Relaxed structures from a DFT study of a free-standing (0001) film of 2 cation layers cut from wurtzite (P63mc) GaN; 2×2 cell, with 3 × (OH⁻ added on the positive face and H⁺ added on the negative face) per 35 Å² cell

They can include metastable forms, forms that only their symmetry keeps from distorting, and reference structures, such as a clean host or a free molecule. Many lattices were held, and may come from another functional. Learned potentials proposed many of the starting structures, and made any amorphous part.

A film (8 Ga, 6 H, 8 N and 3 O atoms), relaxed in r2SCAN+rVV10:
25
Lattice="6.3693 0 0 3.1847 5.516 0 0 0 20.6" pbc="T T F"
H 3.368 1.87 7.004
H 6.282 1.934 7.101
H 7.829 4.527 7.145
N 3.251 1.83 8.016
N 4.821 4.539 8.042
N 6.383 1.817 8.11
N 7.938 4.539 8.16
Ga 1.656 0.832 8.543
Ga 4.795 0.876 8.74
Ga 3.262 3.695 8.664
Ga 6.292 3.66 8.815
N 1.718 0.974 10.458
N 3.169 3.695 10.612
N 4.804 0.862 10.661
N 6.296 3.599 10.848
Ga 4.684 4.716 11.239
Ga 6.466 1.666 11.28
Ga 3.242 1.872 11.254
Ga 7.938 4.537 11.353
O 0.655 0.355 12.663
O 3.264 2.17 13.058
H 9.447 5.449 13.148
O 7.975 4.614 13.195
H 8.304 3.76 13.524
H 3.308 1.373 13.596

A film (8 Ga, 6 H, 8 N and 3 O atoms), relaxed in r2SCAN+rVV10:
25
Lattice="6.3693 0 0 3.1847 5.516 0 0 0 20.5" pbc="T T F"
H 3.255 1.895 6.979
H 6.321 1.874 6.981
H 7.95 4.603 7.026
N 6.371 1.841 7.999
N 3.199 1.856 7.996
N 7.957 4.599 8.046
N 4.782 4.576 8.078
Ga 1.607 0.876 8.56
Ga 3.217 3.705 8.647
Ga 4.78 0.931 8.68
Ga 6.335 3.687 8.651
N 1.622 0.976 10.503
N 4.781 0.945 10.571
N 3.148 3.695 10.628
N 6.39 3.653 10.632
Ga 4.779 4.636 10.888
Ga 3.197 1.848 11.294
Ga 6.388 1.803 11.294
Ga 7.943 4.637 11.336
O 6.465 1.284 13.024
O 3.002 1.869 13.084
O 7.612 4.77 13.1
H 0.946 1.562 13.407
H 3.449 1.091 13.455
H 8.352 5.236 13.521
